Relaxed structures from a DFT study of CO adsorbed on amorphous SiO2 with 4.1 F per nm²

They can include metastable forms and reference structures, such as a clean host or a free molecule. Learned potentials proposed many of the starting structures, and made any amorphous part.

A slab (CF6H6O55Si29), relaxed in r2SCAN+rVV10 with the first 34 atoms held:
97
Lattice="12.0481 0 0 -0.1842 12.0409 0 0 0 27" pbc="T T F"
H 6.495 8.504 5
H 1.397 2.37 5.221
H 5.891 4.253 5.189
H 11.44 11.547 5.236
O 0.269 11.591 5.618
O 0.771 2.226 5.933
O 8.161 3.645 6.092
H 10.633 4.226 6.212
Si 6.606 3.958 6.436
Si 6.571 8.685 6.449
Si 0.771 0.764 6.654
O 7.192 10.182 6.744
H 2.94 4.14 6.884
Si 9.444 3.98 7.027
O 5.941 2.668 7.147
O 7.549 7.546 7.092
O 5.076 8.57 7.086
O 2.237 0.405 7.21
O 6.488 5.182 7.481
O 9.145 0.083 7.704
O 11.695 0.874 7.784
O 9.067 5.368 7.81
O 3.884 10.753 7.875
O 9.703 2.679 7.951
Si 7.654 6.183 7.968
Si 7.948 10.878 8
Si 3.326 0.06 8.346
Si 10.2 1.178 8.301
Si 4.285 9.267 8.312
O 8.806 9.659 8.647
O 2.967 8.441 8.835
O 6.863 11.426 9.101
O 5.329 9.28 9.562
O 2.308 11.819 9.685
Si 3.015 4.298 8.329
O 3.003 5.893 8.467
O 4.468 1.166 8.66
Si 5.36 2.517 8.662
O 4.389 3.755 8.978
O 1.811 3.589 9.152
O 7.307 6.453 9.52
Si 2.843 7.025 9.576
O 6.538 2.62 9.786
O 10.345 1.094 9.902
Si 9.18 9.476 10.222
O 1.398 6.8 10.283
O 11.735 3.278 10.542
O 10.66 10.015 10.498
O 4.124 7.035 10.585
O 9.048 3.182 10.748
Si 1.303 3.312 10.667
O 9.004 7.96 10.738
Si 7.101 11.493 10.709
Si 10.459 2.366 10.908
Si 4.969 8.397 10.921
Si 7.617 2.441 10.977
Si 7.662 7.078 10.958
Si 1.998 0.289 11.133
O 7.959 0.866 11.059
O 8.144 10.346 11.099
O 1.953 1.92 11.217
O 0.311 11.816 11.338
O 6.403 7.947 11.521
O 1.688 4.582 11.635
Si 1.162 6.123 11.743
O 5.846 11.357 11.729
Si 11.412 10.607 11.798
O 3.997 9.26 11.877
O 7.981 5.921 12.033
O 11.692 6.12 12.34
O 0.241 9.359 12.332
O 2.733 11.608 12.258
O 10.72 1.833 12.399
C 4.54 4.177 12.361
O 7.128 2.81 12.482
O 1.916 7.179 12.733
O 10.367 11.253 12.873
O 4.728 5.055 13.042
Si 3.353 10.279 12.962
Si 1.133 8.48 13.361
Si 5.895 11.383 13.372
Si 10.278 0.708 13.459
Si 8.535 5.671 13.515
F 9.194 4.239 13.576
Si 7.393 1.914 13.823
O 6.198 0.838 13.931
O 8.755 1.046 13.864
Si 11.288 6.501 13.884
O 9.691 6.717 13.933
O 2.272 9.492 13.886
F 7.114 10.513 13.851
O 4.538 10.754 13.939
O 0.051 7.818 14.384
F 7.365 5.75 14.545
F 11.167 0.858 14.743
F 11.684 5.301 14.818
F 7.307 2.868 15.058

A slab (CF6H6O55Si29), relaxed in r2SCAN+rVV10 with the first 34 atoms held:
97
Lattice="12.0481 0 0 -0.1842 12.0409 0 0 0 27" pbc="T T F"
H 6.495 8.504 5
H 1.397 2.37 5.221
H 5.891 4.253 5.189
H 11.44 11.547 5.236
O 0.269 11.591 5.618
O 0.771 2.226 5.933
O 8.161 3.645 6.092
H 10.633 4.226 6.212
Si 6.606 3.958 6.436
Si 6.571 8.685 6.449
Si 0.771 0.764 6.654
O 7.192 10.182 6.744
H 2.94 4.14 6.884
Si 9.444 3.98 7.027
O 5.941 2.668 7.147
O 7.549 7.546 7.092
O 5.076 8.57 7.086
O 2.237 0.405 7.21
O 6.488 5.182 7.481
O 9.145 0.083 7.704
O 11.695 0.874 7.784
O 9.067 5.368 7.81
O 3.884 10.753 7.875
O 9.703 2.679 7.951
Si 7.654 6.183 7.968
Si 7.948 10.878 8
Si 3.326 0.06 8.346
Si 10.2 1.178 8.301
Si 4.285 9.267 8.312
O 8.806 9.659 8.647
O 2.967 8.441 8.835
O 6.863 11.426 9.101
O 5.329 9.28 9.562
O 2.308 11.819 9.685
Si 3.013 4.296 8.329
O 3.007 5.891 8.465
O 4.47 1.165 8.659
Si 5.359 2.515 8.661
O 4.383 3.749 8.989
O 1.805 3.588 9.148
O 7.309 6.454 9.52
Si 2.847 7.023 9.574
O 6.537 2.621 9.783
O 10.348 1.099 9.902
Si 9.182 9.478 10.223
O 1.403 6.795 10.282
O 10.661 10.02 10.5
O 11.738 3.282 10.552
O 4.128 7.034 10.58
Si 1.307 3.312 10.667
O 9.006 7.961 10.737
Si 7.101 11.494 10.709
O 9.048 3.184 10.752
Si 10.46 2.369 10.911
Si 4.971 8.394 10.921
Si 7.616 2.443 10.975
Si 7.664 7.079 10.958
Si 2.001 0.287 11.135
O 7.959 0.868 11.055
O 8.145 10.347 11.099
O 1.962 1.92 11.212
O 0.314 11.817 11.346
O 6.406 7.95 11.52
O 1.713 4.579 11.63
Si 1.176 6.117 11.742
O 5.847 11.358 11.729
Si 11.41 10.61 11.803
O 3.998 9.257 11.877
O 7.987 5.923 12.032
O 11.707 6.102 12.344
O 0.233 9.359 12.34
O 2.738 11.606 12.257
O 10.721 1.835 12.401
O 7.106 2.812 12.472
O 1.923 7.182 12.73
O 10.361 11.259 12.874
Si 3.355 10.276 12.961
O 4.742 5.243 13.063
C 4.453 4.173 13.264
Si 1.133 8.478 13.36
Si 5.896 11.382 13.373
Si 10.267 0.714 13.46
Si 8.54 5.668 13.512
F 9.188 4.231 13.572
Si 7.375 1.921 13.816
O 6.191 0.836 13.933
O 8.744 1.06 13.854
Si 11.299 6.487 13.886
O 9.703 6.705 13.932
O 2.271 9.491 13.884
F 7.118 10.515 13.851
O 4.541 10.746 13.94
O 0.059 7.807 14.384
F 7.372 5.753 14.544
F 11.147 0.861 14.752
F 11.693 5.29 14.824
F 7.29 2.88 15.047

A slab (CF6H6O55Si29), relaxed in r2SCAN+rVV10 with the first 34 atoms held:
97
Lattice="12.0481 0 0 -0.1842 12.0409 0 0 0 27" pbc="T T F"
H 6.495 8.504 5
H 1.397 2.37 5.221
H 5.891 4.253 5.189
H 11.44 11.547 5.236
O 0.269 11.591 5.618
O 0.771 2.226 5.933
O 8.161 3.645 6.092
H 10.633 4.226 6.212
Si 6.606 3.958 6.436
Si 6.571 8.685 6.449
Si 0.771 0.764 6.654
O 7.192 10.182 6.744
H 2.94 4.14 6.884
Si 9.444 3.98 7.027
O 5.941 2.668 7.147
O 7.549 7.546 7.092
O 5.076 8.57 7.086
O 2.237 0.405 7.21
O 6.488 5.182 7.481
O 9.145 0.083 7.704
O 11.695 0.874 7.784
O 9.067 5.368 7.81
O 3.884 10.753 7.875
O 9.703 2.679 7.951
Si 7.654 6.183 7.968
Si 7.948 10.878 8
Si 3.326 0.06 8.346
Si 10.2 1.178 8.301
Si 4.285 9.267 8.312
O 8.806 9.659 8.647
O 2.967 8.441 8.835
O 6.863 11.426 9.101
O 5.329 9.28 9.562
O 2.308 11.819 9.685
Si 3.012 4.296 8.329
O 3.003 5.89 8.466
O 4.47 1.165 8.659
Si 5.359 2.516 8.661
O 4.383 3.749 8.989
O 1.806 3.584 9.147
O 7.309 6.454 9.52
Si 2.847 7.024 9.575
O 6.537 2.622 9.783
O 10.349 1.099 9.902
Si 9.182 9.478 10.222
O 1.403 6.796 10.284
O 10.662 10.019 10.5
O 11.739 3.28 10.555
O 4.129 7.035 10.578
Si 1.309 3.311 10.668
O 9.007 7.962 10.736
Si 7.102 11.494 10.709
O 9.049 3.184 10.755
Si 10.46 2.368 10.912
Si 4.973 8.393 10.92
Si 7.615 2.443 10.975
Si 7.665 7.078 10.958
Si 2.002 0.286 11.135
O 7.96 0.869 11.054
O 8.147 10.348 11.099
O 1.965 1.92 11.215
O 0.315 11.815 11.347
O 6.409 7.951 11.52
O 1.718 4.577 11.63
Si 1.18 6.115 11.744
O 5.849 11.359 11.73
Si 11.411 10.608 11.803
O 4.001 9.256 11.877
O 7.997 5.923 12.03
O 11.711 6.098 12.347
O 0.234 9.355 12.339
O 2.741 11.606 12.257
O 10.721 1.832 12.402
O 7.1 2.81 12.471
O 1.927 7.179 12.732
O 10.362 11.256 12.874
Si 3.357 10.275 12.961
C 4.742 4.84 13.071
Si 1.135 8.476 13.361
Si 5.896 11.382 13.373
Si 10.267 0.711 13.46
Si 8.543 5.667 13.511
F 9.187 4.228 13.574
O 4.311 4.006 13.694
Si 7.375 1.92 13.815
O 6.188 0.838 13.932
O 8.742 1.056 13.85
Si 11.303 6.484 13.889
O 9.707 6.702 13.936
O 2.273 9.491 13.884
F 7.119 10.519 13.853
O 4.542 10.745 13.94
O 0.062 7.805 14.386
F 7.372 5.755 14.541
F 11.143 0.858 14.753
F 11.697 5.288 14.828
F 7.293 2.878 15.048

A slab (CF6H6O55Si29), relaxed in r2SCAN+rVV10 with the first 34 atoms held:
97
Lattice="12.0481 0 0 -0.1842 12.0409 0 0 0 27" pbc="T T F"
H 6.495 8.504 5
H 1.397 2.37 5.221
H 5.891 4.253 5.189
H 11.44 11.547 5.236
O 0.269 11.591 5.618
O 0.771 2.226 5.933
O 8.161 3.645 6.092
H 10.633 4.226 6.212
Si 6.606 3.958 6.436
Si 6.571 8.685 6.449
Si 0.771 0.764 6.654
O 7.192 10.182 6.744
H 2.94 4.14 6.884
Si 9.444 3.98 7.027
O 5.941 2.668 7.147
O 7.549 7.546 7.092
O 5.076 8.57 7.086
O 2.237 0.405 7.21
O 6.488 5.182 7.481
O 9.145 0.083 7.704
O 11.695 0.874 7.784
O 9.067 5.368 7.81
O 3.884 10.753 7.875
O 9.703 2.679 7.951
Si 7.654 6.183 7.968
Si 7.948 10.878 8
Si 3.326 0.06 8.346
Si 10.2 1.178 8.301
Si 4.285 9.267 8.312
O 8.806 9.659 8.647
O 2.967 8.441 8.835
O 6.863 11.426 9.101
O 5.329 9.28 9.562
O 2.308 11.819 9.685
Si 3.014 4.296 8.329
O 3.013 5.892 8.466
O 4.47 1.164 8.659
Si 5.359 2.515 8.66
O 4.383 3.747 8.988
O 1.804 3.59 9.146
O 7.312 6.454 9.521
Si 2.848 7.023 9.574
O 6.538 2.622 9.78
O 10.346 1.099 9.902
Si 9.183 9.48 10.222
O 1.401 6.793 10.276
O 11.737 3.281 10.55
O 10.661 10.023 10.498
O 4.127 7.035 10.585
Si 1.306 3.313 10.666
O 9.01 7.963 10.738
Si 7.102 11.495 10.709
O 9.046 3.185 10.753
Si 10.458 2.37 10.911
Si 4.97 8.399 10.923
Si 7.613 2.445 10.976
Si 7.666 7.084 10.958
Si 2 0.288 11.134
O 7.957 0.871 11.056
O 8.147 10.349 11.099
O 1.963 1.922 11.212
O 0.313 11.82 11.345
O 6.41 7.958 11.515
O 1.709 4.579 11.629
Si 1.17 6.116 11.736
O 5.848 11.358 11.73
Si 11.408 10.614 11.801
O 3.993 9.265 11.869
O 7.977 5.93 12.039
O 11.702 6.103 12.339
O 0.23 9.362 12.339
O 2.736 11.61 12.26
O 10.72 1.836 12.401
O 7.097 2.816 12.47
O 1.915 7.184 12.722
O 10.358 11.261 12.872
Si 3.354 10.278 12.961
O 4.542 4.933 13.383
Si 1.132 8.48 13.357
Si 5.895 11.384 13.373
Si 10.262 0.715 13.459
Si 8.548 5.664 13.511
C 4.65 6.043 13.542
F 9.202 4.229 13.555
O 8.737 1.061 13.847
Si 7.37 1.925 13.813
O 6.184 0.842 13.93
Si 11.302 6.487 13.883
O 9.706 6.705 13.933
O 2.27 9.492 13.882
F 7.119 10.524 13.855
O 4.541 10.747 13.939
O 0.06 7.807 14.383
F 7.391 5.733 14.557
F 11.138 0.861 14.753
F 11.698 5.289 14.819
F 7.294 2.88 15.048
